Relaxed structures: Fm-3m Pb(100) on P63cm YInO3(10-10)

13 cells of Pb(100) on 2 of YInO3(10-10), with [05-1] along [0001]; the film is strained by −0.8% and −3.1% in the plane and +3.6% along its normal. The learned potential PET-MAD placed the film on the substrate, for up to three pairs of terminations. DFT then relaxed up to 6 Å on each side of the interface, with the rest of the substrate held and the rest of the film rigid, and the same atoms of each slab alone.

The interface (In48O144Pb65Y48), relaxed in r2SCAN+rVV10:
305
Lattice="0 12.2627 0 -12.5506 0 0 0 0 46.08" pbc="T T F"
O -10.771 0.902 6.509
O -4.495 0.902 6.509
O -8.049 7.035 6.507
O -1.774 7.035 6.507
O -6.492 3.372 6.564
O -0.217 3.372 6.564
O -12.329 9.507 6.563
O -6.054 9.507 6.563
In -10.722 2.915 6.718
In -4.447 2.915 6.718
O -10.442 4.929 6.734
O -4.167 4.929 6.734
In -8.101 9.046 6.717
In -1.825 9.046 6.717
O -8.383 11.06 6.732
O -2.108 11.06 6.732
Y -6.346 5.663 6.806
Y -0.071 5.663 6.806
Y -12.478 11.796 6.806
Y -6.202 11.796 6.806
Y -9.397 0.065 8.348
Y -3.122 0.065 8.348
Y -9.428 6.197 8.348
Y -3.153 6.197 8.348
O -7.148 0.773 8.393
O -0.872 0.773 8.393
O -9.443 2.478 8.42
O -3.167 2.478 8.42
In -7.379 2.873 8.373
In -1.104 2.873 8.373
O -11.677 6.904 8.392
O -5.402 6.904 8.392
O -9.381 8.61 8.417
O -3.106 8.61 8.417
In -11.446 9.005 8.371
In -5.171 9.005 8.371
O -7.531 5.004 8.497
O -1.255 5.004 8.497
O -11.293 11.135 8.497
O -5.018 11.135 8.497
O -10.383 4.977 10.065
O -4.108 4.977 10.065
O -8.442 11.108 10.066
O -2.167 11.108 10.066
In -10.475 2.879 10.236
In -4.2 2.879 10.236
O -6.305 3.198 10.201
O -0.03 3.198 10.201
In -8.35 9.011 10.235
In -2.075 9.011 10.235
O -12.52 9.33 10.2
O -6.244 9.33 10.2
Y -6.281 5.757 10.27
Y -0.006 5.757 10.27
Y -12.545 11.888 10.27
Y -6.269 11.888 10.27
O -10.542 0.809 10.398
O -4.266 0.809 10.398
O -8.284 6.94 10.397
O -2.008 6.94 10.397
O -7.413 0.8 11.879
O -1.138 0.8 11.879
O -11.413 6.931 11.879
O -5.138 6.931 11.879
In -7.321 2.879 12.037
In -1.046 2.879 12.037
O -9.413 3.226 12.037
O -3.138 3.226 12.037
Y -9.413 5.758 12.037
Y -3.138 5.758 12.037
In -11.505 9.011 12.037
In -5.229 9.011 12.037
O -9.413 9.357 12.037
O -3.138 9.357 12.037
Y -9.413 11.889 12.037
Y -3.138 11.889 12.037
O -7.234 4.981 12.188
O -0.959 4.981 12.188
O -11.592 11.112 12.188
O -5.316 11.112 12.188
Y -6.275 0.061 13.849
Y 0 0.061 13.849
O -10.275 0.8 13.849
O -4 0.8 13.849
O -6.275 2.484 13.849
O 0 2.484 13.849
In -10.459 2.879 13.849
In -4.183 2.879 13.849
O -10.633 4.981 13.849
O -4.357 4.981 13.849
Y -6.275 6.193 13.849
Y 0 6.193 13.849
O -8.551 6.931 13.849
O -2.275 6.931 13.849
O -6.275 8.615 13.849
O 0 8.615 13.849
In -8.367 9.011 13.849
In -2.092 9.011 13.849
O -8.193 11.112 13.849
O -1.918 11.112 13.849
O -7.234 4.981 15.51
O -0.959 4.981 15.51
O -11.592 11.112 15.51
O -5.316 11.112 15.51
In -7.321 2.879 15.661
In -1.046 2.879 15.661
O -9.413 3.226 15.661
O -3.138 3.226 15.661
Y -9.413 5.758 15.661
Y -3.138 5.758 15.661
In -11.505 9.011 15.661
In -5.229 9.011 15.661
O -9.413 9.357 15.661
O -3.138 9.357 15.661
Y -9.413 11.889 15.661
Y -3.138 11.889 15.661
O -7.413 0.8 15.819
O -1.138 0.8 15.819
O -11.413 6.931 15.819
O -5.138 6.931 15.819
O -10.551 0.8 17.313
O -4.275 0.8 17.313
O -8.275 6.931 17.313
O -2 6.931 17.313
In -10.459 2.879 17.472
In -4.184 2.879 17.472
O -6.275 3.226 17.472
O 0 3.226 17.472
Y -6.275 5.758 17.472
Y 0 5.758 17.472
In -8.367 9.011 17.472
In -2.092 9.011 17.472
O -6.275 9.357 17.472
O 0 9.357 17.472
Y -6.275 11.889 17.472
Y 0 11.889 17.472
O -10.372 4.981 17.623
O -4.097 4.981 17.623
O -8.454 11.112 17.623
O -2.179 11.112 17.623
Y -9.413 0.061 19.284
Y -3.138 0.061 19.284
O -7.138 0.8 19.284
O -0.862 0.8 19.284
O -9.413 2.484 19.284
O -3.138 2.484 19.284
In -7.321 2.879 19.284
In -1.046 2.879 19.284
O -7.495 4.981 19.284
O -1.22 4.981 19.284
Y -9.413 6.193 19.284
Y -3.138 6.193 19.284
O -11.688 6.931 19.284
O -5.413 6.931 19.284
O -9.413 8.615 19.284
O -3.138 8.615 19.284
In -11.505 9.011 19.284
In -5.23 9.011 19.284
O -11.331 11.112 19.284
O -5.056 11.112 19.284
O -10.372 4.981 20.944
O -4.097 4.981 20.944
O -8.454 11.112 20.944
O -2.179 11.112 20.944
In -10.459 2.879 21.095
In -4.184 2.879 21.095
O -6.275 3.226 21.095
O 0 3.226 21.095
Y -6.275 5.758 21.095
Y 0 5.758 21.095
In -8.367 9.011 21.095
In -2.092 9.011 21.095
O -6.275 9.357 21.095
O 0 9.357 21.095
Y -6.275 11.889 21.095
Y 0 11.889 21.095
O -10.551 0.8 21.254
O -4.275 0.8 21.254
O -8.275 6.931 21.254
O -2 6.931 21.254
O -7.405 0.828 22.725
O -1.136 0.827 22.725
O -5.147 6.948 22.743
Y -3.139 5.754 22.848
O -11.429 6.955 22.75
Y -9.411 11.883 22.847
Y -3.139 11.882 22.848
In -7.313 2.898 22.944
In -1.047 2.9 22.932
O -9.419 3.214 22.917
O -3.151 3.209 22.922
Y -9.414 5.757 22.853
O -9.413 9.332 22.906
O -3.133 9.335 22.909
In -11.516 9.031 22.958
In -5.236 9.024 22.952
O -7.238 4.991 23.059
O -0.962 4.993 23.065
O -11.596 11.123 23.07
O -5.314 11.119 23.061
O -10.657 4.977 24.64
O -4.376 4.971 24.638
O -8.155 11.12 24.598
O -1.884 11.114 24.617
Y -6.301 0.107 24.693
Y -0.035 0.122 24.69
O -10.285 0.777 24.683
O -4.009 0.774 24.692
Y -12.534 6.242 24.708
Y -6.268 6.23 24.705
O -8.546 6.9 24.698
O -2.272 6.903 24.686
In -8.364 8.999 24.748
O -6.299 2.509 24.791
O -0.015 2.525 24.763
In -10.454 2.864 24.754
In -4.185 2.858 24.766
O -12.531 8.647 24.82
O -6.257 8.627 24.795
In -2.096 8.997 24.754
Y -9.422 5.666 26.313
Y -3.166 5.693 26.299
Y -9.41 11.781 26.29
Y -3.142 11.757 26.297
O -7.247 5.066 26.408
O -9.503 9.531 26.378
O -3.24 9.476 26.403
O -5.347 11.253 26.448
O -9.425 3.33 26.538
O -3.105 3.368 26.521
O -0.985 5.143 26.466
O -11.655 11.323 26.493
O -7.591 0.753 26.608
O -1.384 0.827 26.568
O -11.261 6.882 26.629
O -5.017 6.853 26.643
In -7.27 2.903 26.747
In -0.976 2.952 26.699
In -5.274 9.037 26.734
In -11.51 9.086 26.73
Pb -6.177 0.007 28.322
Pb -0.01 0.115 28.306
Pb -6.149 5.699 28.375
Pb -12.458 5.955 28.364
Pb -4.454 2.844 28.529
Pb -10.967 3.097 28.531
Pb -6.974 9.277 29.254
Pb -9.081 6.849 29.62
Pb -3.752 7.745 29.57
Pb -12.033 8.931 29.641
Pb -2.362 10.627 29.633
Pb -9.56 11.515 29.716
Pb -8.078 2.34 29.814
Pb -4.783 10.198 31.771
Pb -2.759 0.751 31.916
Pb -10.62 1.743 31.859
Pb -0.791 3.552 31.903
Pb -8.487 4.634 31.945
Pb -3.628 5.418 31.928
Pb -6.448 7.299 31.88
Pb -9.466 9.166 31.922
Pb -5.574 2.644 31.982
Pb -11.453 6.321 32.048
Pb -1.763 8.243 32.031
Pb -12.429 11.211 31.961
Pb -7.554 12.087 32.099
Pb -5.124 0.269 34.436
Pb -0.297 1.212 34.436
Pb -8.021 2.155 34.436
Pb -3.193 3.099 34.436
Pb -10.917 4.042 34.436
Pb -6.09 4.985 34.436
Pb -1.262 5.928 34.436
Pb -8.986 6.872 34.436
Pb -4.159 7.815 34.436
Pb -11.882 8.758 34.436
Pb -7.055 9.701 34.436
Pb -2.228 10.645 34.436
Pb -9.951 11.588 34.436
Pb -2.712 0.74 37.093
Pb -10.436 1.683 37.093
Pb -5.609 2.626 37.093
Pb -0.782 3.57 37.093
Pb -8.505 4.513 37.093
Pb -3.678 5.456 37.093
Pb -11.401 6.399 37.093
Pb -6.574 7.343 37.093
Pb -1.747 8.286 37.093
Pb -9.47 9.229 37.093
Pb -4.643 10.173 37.093
Pb -12.367 11.116 37.093
Pb -7.54 12.059 37.093
Pb -5.123 0.266 39.55
Pb -0.296 1.209 39.55
Pb -8.02 2.153 39.55
Pb -3.192 3.096 39.55
Pb -10.916 4.039 39.55
Pb -6.089 4.982 39.55
Pb -1.262 5.926 39.55
Pb -8.985 6.869 39.55
Pb -4.158 7.812 39.55
Pb -11.881 8.756 39.55
Pb -7.054 9.699 39.55
Pb -2.227 10.642 39.55
Pb -9.95 11.585 39.55

The strained slab of Fm-3m Pb(100) alone (Pb65), relaxed in r2SCAN+rVV10:
65
Lattice="0 12.2627 0 -12.5506 0 0 0 0 24" pbc="T T F"
Pb -2.477 0.336 6.994
Pb -10.2 1.279 6.994
Pb -5.373 2.225 6.994
Pb -0.545 3.166 6.993
Pb -8.27 4.109 6.994
Pb -3.442 5.052 6.994
Pb -11.166 5.996 6.994
Pb -6.338 6.938 6.994
Pb -1.511 7.883 6.994
Pb -9.234 8.827 6.993
Pb -4.408 9.769 6.993
Pb -12.131 10.712 6.993
Pb -7.303 11.655 6.994
Pb -0.065 0.807 9.355
Pb -7.788 1.751 9.355
Pb -2.96 2.695 9.355
Pb -10.684 3.637 9.356
Pb -5.858 4.581 9.356
Pb -1.029 5.525 9.355
Pb -8.754 6.468 9.355
Pb -3.926 7.41 9.355
Pb -11.65 8.355 9.355
Pb -6.822 9.297 9.355
Pb -1.997 10.241 9.355
Pb -9.719 11.184 9.355
Pb -4.892 12.128 9.354
Pb -2.475 0.334 11.99
Pb -10.198 1.277 11.99
Pb -5.371 2.221 11.99
Pb -0.544 3.164 11.99
Pb -8.268 4.107 11.99
Pb -3.44 5.051 11.99
Pb -11.164 5.994 11.99
Pb -6.337 6.937 11.99
Pb -1.51 7.88 11.99
Pb -9.233 8.824 11.99
Pb -4.406 9.767 11.99
Pb -12.129 10.71 11.99
Pb -7.302 11.654 11.99
Pb -0.063 0.805 14.646
Pb -7.787 1.749 14.646
Pb -2.96 2.692 14.646
Pb -10.683 3.635 14.646
Pb -5.856 4.579 14.646
Pb -1.029 5.522 14.646
Pb -8.752 6.465 14.646
Pb -3.925 7.408 14.646
Pb -11.649 8.352 14.646
Pb -6.821 9.295 14.646
Pb -1.994 10.238 14.646
Pb -9.718 11.182 14.646
Pb -4.89 12.125 14.646
Pb -2.474 0.332 17.104
Pb -10.197 1.275 17.104
Pb -5.37 2.218 17.104
Pb -0.543 3.162 17.104
Pb -8.267 4.105 17.104
Pb -3.439 5.048 17.104
Pb -11.163 5.991 17.104
Pb -6.336 6.935 17.104
Pb -1.509 7.878 17.104
Pb -9.232 8.821 17.104
Pb -4.405 9.764 17.104
Pb -12.128 10.708 17.104
Pb -7.301 11.651 17.104

The interface (In48O144Pb65Y48), relaxed in r2SCAN+rVV10:
305
Lattice="0 12.2627 0 -12.5506 0 0 0 0 46.08" pbc="T T F"
O -7.323 4.878 6.502
O -1.047 4.878 6.502
O -11.502 11.01 6.501
O -5.227 11.01 6.501
O -9.629 3.334 6.574
O -3.354 3.334 6.574
O -9.193 9.468 6.571
O -2.917 9.468 6.571
In -7.579 2.863 6.72
In -1.304 2.863 6.72
In -11.244 8.996 6.721
In -4.969 8.996 6.721
O -7.597 0.848 6.762
O -1.322 0.848 6.762
Y -9.419 5.629 6.816
Y -3.144 5.629 6.816
O -11.224 6.981 6.761
O -4.949 6.981 6.761
Y -9.405 11.763 6.816
Y -3.13 11.763 6.816
O -10.54 0.744 8.257
O -4.265 0.744 8.257
O -8.284 6.876 8.255
O -2.009 6.876 8.255
In -10.526 2.843 8.375
In -4.251 2.843 8.375
O -6.311 3.187 8.436
O -0.036 3.187 8.436
Y -6.281 5.746 8.363
Y -0.006 5.746 8.363
In -8.299 8.974 8.373
In -2.023 8.974 8.373
O -12.514 9.319 8.437
O -6.239 9.319 8.437
Y -12.545 11.876 8.363
Y -6.27 11.876 8.363
O -10.403 4.976 8.637
O -4.128 4.976 8.637
O -8.422 11.107 8.637
O -2.147 11.107 8.637
O -7.14 0.811 10.239
O -0.865 0.811 10.239
O -9.449 2.491 10.204
O -3.173 2.491 10.204
In -7.345 2.884 10.248
In -1.069 2.884 10.248
O -7.489 4.984 10.218
O -1.214 4.984 10.218
O -11.685 6.943 10.238
O -5.41 6.943 10.238
O -9.374 8.622 10.203
O -3.099 8.622 10.203
In -11.48 9.016 10.248
In -5.205 9.016 10.248
O -11.335 11.115 10.219
O -5.06 11.115 10.219
Y -9.41 0.08 10.269
Y -3.134 0.08 10.269
Y -9.416 6.211 10.269
Y -3.14 6.211 10.269
O -10.372 4.981 11.893
O -4.097 4.981 11.893
O -8.454 11.112 11.893
O -2.179 11.112 11.893
In -10.459 2.879 12.043
In -4.184 2.879 12.043
O -6.275 3.226 12.043
O 0 3.226 12.043
Y -6.275 5.758 12.043
Y 0 5.758 12.043
In -8.367 9.011 12.043
In -2.092 9.011 12.043
O -6.275 9.357 12.043
O 0 9.357 12.043
Y -6.275 11.889 12.043
Y 0 11.889 12.043
O -10.551 0.8 12.202
O -4.275 0.8 12.202
O -8.275 6.931 12.202
O -2 6.931 12.202
O -7.413 0.8 13.696
O -1.138 0.8 13.696
O -11.413 6.931 13.696
O -5.138 6.931 13.696
In -7.321 2.879 13.855
In -1.046 2.879 13.855
O -9.413 3.226 13.855
O -3.138 3.226 13.855
Y -9.413 5.758 13.855
Y -3.138 5.758 13.855
In -11.505 9.011 13.855
In -5.229 9.011 13.855
O -9.413 9.357 13.855
O -3.138 9.357 13.855
Y -9.413 11.889 13.855
Y -3.138 11.889 13.855
O -7.234 4.981 14.006
O -0.959 4.981 14.006
O -11.592 11.112 14.006
O -5.316 11.112 14.006
Y -6.275 0.061 15.666
Y 0 0.061 15.666
O -10.275 0.8 15.666
O -4 0.8 15.666
O -6.275 2.484 15.666
O 0 2.484 15.666
In -10.459 2.879 15.666
In -4.183 2.879 15.666
O -10.633 4.981 15.666
O -4.357 4.981 15.666
Y -6.275 6.193 15.666
Y 0 6.193 15.666
O -8.551 6.931 15.666
O -2.275 6.931 15.666
O -6.275 8.615 15.666
O 0 8.615 15.666
In -8.367 9.011 15.666
In -2.092 9.011 15.666
O -8.193 11.112 15.666
O -1.918 11.112 15.666
O -7.234 4.981 17.327
O -0.959 4.981 17.327
O -11.592 11.112 17.327
O -5.316 11.112 17.327
In -7.321 2.879 17.478
In -1.046 2.879 17.478
O -9.413 3.226 17.478
O -3.138 3.226 17.478
Y -9.413 5.758 17.478
Y -3.138 5.758 17.478
In -11.505 9.011 17.478
In -5.229 9.011 17.478
O -9.413 9.357 17.478
O -3.138 9.357 17.478
Y -9.413 11.889 17.478
Y -3.138 11.889 17.478
O -7.413 0.8 17.637
O -1.138 0.8 17.637
O -11.413 6.931 17.637
O -5.138 6.931 17.637
O -10.551 0.8 19.131
O -4.275 0.8 19.131
O -8.275 6.931 19.131
O -2 6.931 19.131
In -10.459 2.879 19.289
In -4.184 2.879 19.289
O -6.275 3.226 19.29
O 0 3.226 19.29
Y -6.275 5.758 19.29
Y 0 5.758 19.29
In -8.367 9.011 19.289
In -2.092 9.011 19.289
O -6.275 9.357 19.29
O 0 9.357 19.29
Y -6.275 11.889 19.29
Y 0 11.889 19.29
O -10.372 4.981 19.44
O -4.097 4.981 19.44
O -8.454 11.112 19.44
O -2.179 11.112 19.44
Y -9.413 0.061 21.101
Y -3.138 0.061 21.101
O -7.138 0.8 21.101
O -0.862 0.8 21.101
O -9.413 2.484 21.101
O -3.138 2.484 21.101
In -7.321 2.879 21.101
In -1.046 2.879 21.101
O -7.495 4.981 21.101
O -1.22 4.981 21.101
Y -9.413 6.193 21.101
Y -3.138 6.193 21.101
O -11.688 6.931 21.101
O -5.413 6.931 21.101
O -9.413 8.615 21.101
O -3.138 8.615 21.101
In -11.505 9.011 21.101
In -5.23 9.011 21.101
O -11.331 11.112 21.101
O -5.056 11.112 21.101
O -8.446 11.08 22.731
O -2.178 11.088 22.746
O -10.367 4.954 22.76
O -4.098 4.966 22.754
Y -0.004 11.867 22.849
O -6.293 3.23 22.916
O -0.01 3.226 22.92
Y -12.549 5.74 22.861
Y -6.275 5.74 22.853
In -8.352 8.989 22.944
O -12.542 9.347 22.921
O -6.25 9.35 22.934
Y -6.275 11.873 22.857
In -10.455 2.863 22.967
In -4.194 2.87 22.959
In -2.095 8.996 22.961
O -10.536 0.792 23.073
O -4.26 0.796 23.071
O -8.289 6.917 23.07
O -2.01 6.923 23.072
O -7.444 0.815 24.476
O -1.146 0.811 24.487
O -11.405 6.943 24.507
O -5.129 6.958 24.51
In -1.09 2.909 24.731
Y -9.427 5.728 24.726
Y -3.146 5.736 24.724
Y -9.38 11.843 24.694
Y -3.119 11.868 24.716
In -7.351 2.915 24.754
O -9.465 3.262 24.836
O -3.184 3.275 24.802
O -7.228 5.021 24.823
O -0.953 5.012 24.844
In -11.479 9.035 24.75
In -5.199 9.057 24.777
O -9.375 9.365 24.776
O -3.09 9.412 24.813
O -11.591 11.133 24.812
O -5.311 11.156 24.829
Y -12.517 0.165 26.28
Y -6.248 0.227 26.285
Y -6.27 6.301 26.29
Y -0.029 6.333 26.311
O -6.199 2.473 26.399
O -2.206 6.949 26.421
O -10.301 0.707 26.476
O -4.042 0.767 26.469
O -0.001 2.455 26.466
O -8.454 6.848 26.501
O -12.514 8.634 26.539
O -6.289 8.594 26.527
O -8.033 11.173 26.504
O -10.738 5.109 26.583
O -4.415 5.141 26.614
O -1.82 11.255 26.601
In -8.414 9.034 26.723
In -10.455 2.909 26.763
In -4.173 2.959 26.752
In -2.12 9.1 26.772
Pb -9.37 11.88 28.299
Pb -1.497 2.784 28.416
Pb -9.553 5.993 28.376
Pb -3.272 6.319 28.408
Pb -3.183 12.089 28.364
Pb -10.962 8.886 28.562
Pb -4.933 9.203 28.567
Pb -6.94 1.251 29.647
Pb -12.354 0.309 29.706
Pb -9.874 2.945 29.663
Pb -5.135 3.877 29.674
Pb -0.274 5.333 29.681
Pb -1.359 9.488 29.805
Pb -12.491 2.68 31.855
Pb -7.518 3.612 31.95
Pb -2.77 4.45 31.87
Pb -5.64 6.383 31.918
Pb -8.534 8.247 31.923
Pb -11.231 10.099 31.908
Pb -6.623 11.066 31.854
Pb -9.425 0.66 32.035
Pb -4.606 1.562 31.987
Pb -3.806 9.2 31.981
Pb -10.411 5.481 32.064
Pb -0.845 7.337 32.097
Pb -1.794 12.028 32.111
Pb -11.913 0.254 34.443
Pb -7.085 1.198 34.443
Pb -2.258 2.141 34.443
Pb -9.982 3.084 34.443
Pb -5.155 4.028 34.443
Pb -0.327 4.971 34.443
Pb -8.051 5.914 34.443
Pb -3.224 6.857 34.443
Pb -10.947 7.801 34.443
Pb -6.12 8.744 34.443
Pb -1.293 9.687 34.443
Pb -9.016 10.631 34.443
Pb -4.189 11.574 34.443
Pb -9.501 0.726 37.1
Pb -4.674 1.669 37.1
Pb -12.397 2.612 37.1
Pb -7.57 3.556 37.1
Pb -2.743 4.499 37.1
Pb -10.466 5.442 37.1
Pb -5.639 6.385 37.1
Pb -0.812 7.329 37.1
Pb -8.535 8.272 37.1
Pb -3.708 9.215 37.1
Pb -11.432 10.159 37.1
Pb -6.605 11.102 37.1
Pb -1.777 12.045 37.1
Pb -11.912 0.252 39.557
Pb -7.085 1.195 39.557
Pb -2.257 2.139 39.557
Pb -9.981 3.082 39.557
Pb -5.154 4.025 39.557
Pb -0.326 4.968 39.557
Pb -8.05 5.912 39.557
Pb -3.223 6.855 39.557
Pb -10.946 7.798 39.557
Pb -6.119 8.742 39.557
Pb -1.292 9.685 39.557
Pb -9.015 10.628 39.557
Pb -4.188 11.571 39.557

The interface (In48O144Pb65Y48), relaxed in r2SCAN+rVV10:
305
Lattice="0 12.2627 0 -12.5506 0 0 0 0 46.08" pbc="T T F"
O -10.788 4.937 6.534
O -4.513 4.937 6.534
O -12.323 8.56 6.55
O -6.047 8.56 6.55
O -8.037 11.066 6.532
O -1.762 11.066 6.532
O -6.499 2.427 6.554
O -0.224 2.427 6.554
O -10.409 0.913 6.695
O -4.133 0.913 6.695
In -10.732 2.919 6.7
In -4.456 2.919 6.7
O -8.414 7.045 6.693
O -2.139 7.045 6.693
In -8.092 9.051 6.7
In -1.817 9.051 6.7
Y -6.314 0.172 6.802
Y -0.039 0.172 6.802
Y -12.51 6.306 6.804
Y -6.234 6.306 6.804
O -7.234 5.012 8.252
O -0.958 5.012 8.252
Y -9.403 5.759 8.328
Y -3.128 5.759 8.328
O -11.591 11.144 8.252
O -5.316 11.144 8.252
Y -9.423 11.89 8.329
Y -3.147 11.89 8.329
In -7.398 2.899 8.358
In -1.123 2.899 8.358
O -9.456 3.286 8.4
O -3.181 3.286 8.4
In -11.428 9.031 8.358
In -5.152 9.031 8.358
O -9.369 9.418 8.4
O -3.094 9.418 8.4
O -7.438 0.788 8.598
O -1.162 0.788 8.598
O -11.387 6.92 8.599
O -5.111 6.92 8.599
O -10.546 0.805 10.047
O -4.27 0.805 10.047
O -8.28 6.937 10.046
O -2.004 6.937 10.046
In -10.48 2.882 10.217
In -4.205 2.882 10.217
O -6.312 3.218 10.178
O -0.037 3.218 10.178
Y -6.277 5.733 10.247
Y -0.001 5.733 10.247
In -8.346 9.013 10.217
In -2.071 9.013 10.217
O -12.513 9.351 10.179
O -6.237 9.351 10.179
Y -6.275 11.864 10.247
Y 0 11.864 10.247
O -10.376 4.975 10.366
O -4.101 4.975 10.366
O -8.449 11.105 10.367
O -2.174 11.105 10.367
Y -9.413 0.061 12.02
Y -3.138 0.061 12.02
O -7.138 0.8 12.02
O -0.862 0.8 12.02
O -9.413 2.484 12.02
O -3.138 2.484 12.02
In -7.321 2.879 12.02
In -1.046 2.879 12.02
O -7.495 4.981 12.02
O -1.22 4.981 12.02
Y -9.413 6.193 12.02
Y -3.138 6.193 12.02
O -11.688 6.931 12.02
O -5.413 6.931 12.02
O -9.413 8.615 12.02
O -3.138 8.615 12.02
In -11.505 9.011 12.02
In -5.23 9.011 12.02
O -11.331 11.112 12.02
O -5.056 11.112 12.02
O -10.372 4.981 13.681
O -4.097 4.981 13.681
O -8.454 11.112 13.681
O -2.179 11.112 13.681
In -10.459 2.879 13.832
In -4.184 2.879 13.832
O -6.275 3.226 13.832
O 0 3.226 13.832
Y -6.275 5.758 13.832
Y 0 5.758 13.832
In -8.367 9.011 13.832
In -2.092 9.011 13.832
O -6.275 9.357 13.832
O 0 9.357 13.832
Y -6.275 11.889 13.832
Y 0 11.889 13.832
O -10.551 0.8 13.99
O -4.275 0.8 13.99
O -8.275 6.931 13.99
O -2 6.931 13.99
O -7.413 0.8 15.484
O -1.138 0.8 15.484
O -11.413 6.931 15.484
O -5.138 6.931 15.484
In -7.321 2.879 15.643
In -1.046 2.879 15.643
O -9.413 3.226 15.643
O -3.138 3.226 15.643
Y -9.413 5.758 15.643
Y -3.138 5.758 15.643
In -11.505 9.011 15.643
In -5.229 9.011 15.643
O -9.413 9.357 15.643
O -3.138 9.357 15.643
Y -9.413 11.889 15.643
Y -3.138 11.889 15.643
O -7.234 4.981 15.794
O -0.959 4.981 15.794
O -11.592 11.112 15.794
O -5.316 11.112 15.794
Y -6.275 0.061 17.454
Y 0 0.061 17.454
O -10.275 0.8 17.454
O -4 0.8 17.454
O -6.275 2.484 17.454
O 0 2.484 17.454
In -10.459 2.879 17.454
In -4.183 2.879 17.454
O -10.633 4.981 17.454
O -4.357 4.981 17.454
Y -6.275 6.193 17.454
Y 0 6.193 17.454
O -8.551 6.931 17.454
O -2.275 6.931 17.454
O -6.275 8.615 17.454
O 0 8.615 17.454
In -8.367 9.011 17.454
In -2.092 9.011 17.454
O -8.193 11.112 17.454
O -1.918 11.112 17.454
O -7.234 4.981 19.115
O -0.959 4.981 19.115
O -11.592 11.112 19.115
O -5.316 11.112 19.115
In -7.321 2.879 19.266
In -1.046 2.879 19.266
O -9.413 3.226 19.266
O -3.138 3.226 19.266
Y -9.413 5.758 19.266
Y -3.138 5.758 19.266
In -11.505 9.011 19.266
In -5.229 9.011 19.266
O -9.413 9.357 19.266
O -3.138 9.357 19.266
Y -9.413 11.889 19.266
Y -3.138 11.889 19.266
O -7.413 0.8 19.425
O -1.138 0.8 19.425
O -11.413 6.931 19.425
O -5.138 6.931 19.425
O -10.551 0.8 20.919
O -4.275 0.8 20.919
O -8.275 6.931 20.919
O -2 6.931 20.919
In -10.459 2.879 21.077
In -4.184 2.879 21.077
O -6.275 3.226 21.078
O 0 3.226 21.078
Y -6.275 5.758 21.078
Y 0 5.758 21.078
In -8.367 9.011 21.077
In -2.092 9.011 21.077
O -6.275 9.357 21.078
O 0 9.357 21.078
Y -6.275 11.889 21.078
Y 0 11.889 21.078
O -10.372 4.981 21.228
O -4.097 4.981 21.228
O -8.454 11.112 21.228
O -2.179 11.112 21.228
Y -9.417 0.088 22.829
Y -3.145 0.087 22.829
Y -9.409 6.214 22.822
Y -3.135 6.212 22.834
O -7.142 0.817 22.88
O -0.865 0.812 22.884
O -9.43 2.492 22.906
O -3.147 2.493 22.897
In -7.323 2.893 22.936
In -1.041 2.888 22.942
O -7.476 4.983 22.9
O -1.198 4.978 22.904
O -11.685 6.944 22.874
O -5.414 6.949 22.877
O -9.399 8.622 22.902
O -3.128 8.618 22.9
In -11.502 9.017 22.918
In -5.232 9.021 22.928
O -11.34 11.112 22.886
O -5.073 11.112 22.892
O -10.391 4.966 24.444
O -4.123 4.986 24.451
O -8.447 11.081 24.463
O -2.181 11.086 24.459
In -4.199 2.862 24.745
Y -12.518 5.755 24.683
Y -6.235 5.762 24.684
In -8.349 8.983 24.746
In -2.084 8.979 24.74
O -12.534 9.318 24.749
Y -6.3 11.898 24.679
Y -0.025 11.877 24.668
O -10.547 0.762 24.812
O -4.27 0.764 24.804
In -10.468 2.853 24.768
O -6.303 3.208 24.789
O -0.028 3.176 24.807
O -8.264 6.9 24.794
O -1.998 6.891 24.819
O -6.242 9.315 24.783
Y -9.348 5.666 26.245
O -7.566 0.738 26.33
Y -3.07 5.632 26.287
Y -9.46 11.79 26.274
Y -3.201 11.785 26.275
O -1.258 0.667 26.386
O -9.336 3.375 26.434
O -3.054 3.363 26.382
O -11.221 6.873 26.355
O -4.967 6.865 26.405
O -9.425 9.421 26.516
O -3.133 9.436 26.516
O -11.559 11.171 26.593
O -5.324 11.219 26.63
In -1.055 2.829 26.715
In -7.288 2.866 26.717
O -7.208 5.119 26.68
O -0.906 5.105 26.672
In -11.572 8.984 26.696
In -5.286 9.006 26.733
Pb -12.354 6.086 28.347
Pb -6.202 6.236 28.344
Pb -0.254 11.934 28.332
Pb -6.63 12.021 28.359
Pb -1.64 8.818 28.479
Pb -8.041 9.027 28.538
Pb -9.662 4.039 29.197
Pb -5.735 2.722 29.299
Pb -3.299 0.686 29.52
Pb -10.015 0.954 29.489
Pb -0.291 2.997 29.576
Pb -3.278 4.996 29.652
Pb -4.471 9.803 29.765
Pb -7.75 1.814 31.783
Pb -8.776 6.428 31.844
Pb -1.819 10.256 31.806
Pb -12.545 0.759 31.894
Pb -2.939 2.748 31.942
Pb -3.892 7.382 31.876
Pb -11.638 8.401 31.907
Pb -5.883 4.687 31.965
Pb -0.998 5.637 32.005
Pb -6.863 9.276 31.967
Pb -9.674 11.184 31.955
Pb -4.932 12.122 32.101
Pb -10.637 3.695 32.154
Pb -2.478 0.357 34.412
Pb -10.201 1.3 34.412
Pb -5.374 2.244 34.412
Pb -0.547 3.187 34.412
Pb -8.27 4.13 34.412
Pb -3.443 5.074 34.412
Pb -11.167 6.017 34.412
Pb -6.34 6.96 34.412
Pb -1.512 7.904 34.412
Pb -9.236 8.847 34.412
Pb -4.409 9.79 34.412
Pb -12.132 10.733 34.412
Pb -7.305 11.677 34.412
Pb -0.066 0.828 37.068
Pb -7.789 1.772 37.068
Pb -2.962 2.715 37.068
Pb -10.686 3.658 37.068
Pb -5.859 4.602 37.068
Pb -1.031 5.545 37.068
Pb -8.755 6.488 37.068
Pb -3.928 7.431 37.068
Pb -11.651 8.375 37.068
Pb -6.824 9.318 37.068
Pb -1.997 10.261 37.068
Pb -9.72 11.205 37.068
Pb -4.893 12.148 37.068
Pb -2.477 0.355 39.526
Pb -10.2 1.298 39.526
Pb -5.373 2.241 39.526
Pb -0.546 3.184 39.526
Pb -8.269 4.128 39.526
Pb -3.442 5.071 39.526
Pb -11.166 6.014 39.526
Pb -6.338 6.958 39.526
Pb -1.511 7.901 39.526
Pb -9.235 8.844 39.526
Pb -4.408 9.787 39.526
Pb -12.131 10.731 39.526
Pb -7.304 11.674 39.526
